Relaxed structures from a DFT study of a 4-layer stack of MoS2 in AbA BcB CbC AcA stacking; sites lettered from the bottom, anions in capitals

They can include metastable forms, forms that only their symmetry keeps from distorting, and reference structures, such as a clean host or a free molecule. Many lattices were held, and may come from another functional.

A free-standing sheet (4 Mo and 8 S atoms), relaxed in r2SCAN+rVV10:
12
Lattice="2.7463 -1.5856 0 2.7463 1.5856 0 0 0 37" pbc="T T F"
S 0 0 7.611
Mo 1.831 0 9.17
S 0 0 10.728
S 1.831 0 13.828
Mo 3.662 0 15.386
S 1.831 0 16.945
S 3.662 0 20.055
Mo 1.831 0 21.614
S 3.662 0 23.172
S 0 0 26.272
Mo 3.662 0 27.83
S 0 0 29.389

A free-standing sheet (4 Mo and 8 S atoms), relaxed in rev-vdW-DF2:
12
Lattice="2.7394 -1.5816 0 2.7394 1.5816 0 0 0 37" pbc="T T F"
S 0 0 7.675
Mo 1.826 0 9.246
S 0 0 10.818
S 1.826 0 13.836
Mo 3.653 0 15.407
S 1.826 0 16.98
S 3.653 0 20.02
Mo 1.826 0 21.593
S 3.653 0 23.164
S 0 0 26.182
Mo 3.653 0 27.754
S 0 0 29.325

A free-standing sheet (4 Mo and 8 S atoms), relaxed in optB86b-vdW:
12
Lattice="2.7376 -1.5805 0 2.7376 1.5805 0 0 0 37" pbc="T T F"
S 0 0 7.645
Mo 1.825 0 9.217
S 0 0 10.79
S 1.825 0 13.826
Mo 3.65 0 15.398
S 1.825 0 16.971
S 3.65 0 20.029
Mo 1.825 0 21.602
S 3.65 0 23.174
S 0 0 26.21
Mo 3.65 0 27.783
S 0 0 29.355

A free-standing sheet (4 Mo and 8 S atoms), relaxed in LDA:
12
Lattice="2.7023 -1.5602 0 2.7023 1.5602 0 0 0 37" pbc="T T F"
S 0 0 7.91
Mo 1.802 0 9.467
S 0 0 11.026
S 1.802 0 13.918
Mo 3.603 0 15.476
S 1.802 0 17.036
S 3.603 0 19.964
Mo 1.802 0 21.524
S 3.603 0 23.082
S 0 0 25.974
Mo 3.603 0 27.533
S 0 0 29.09
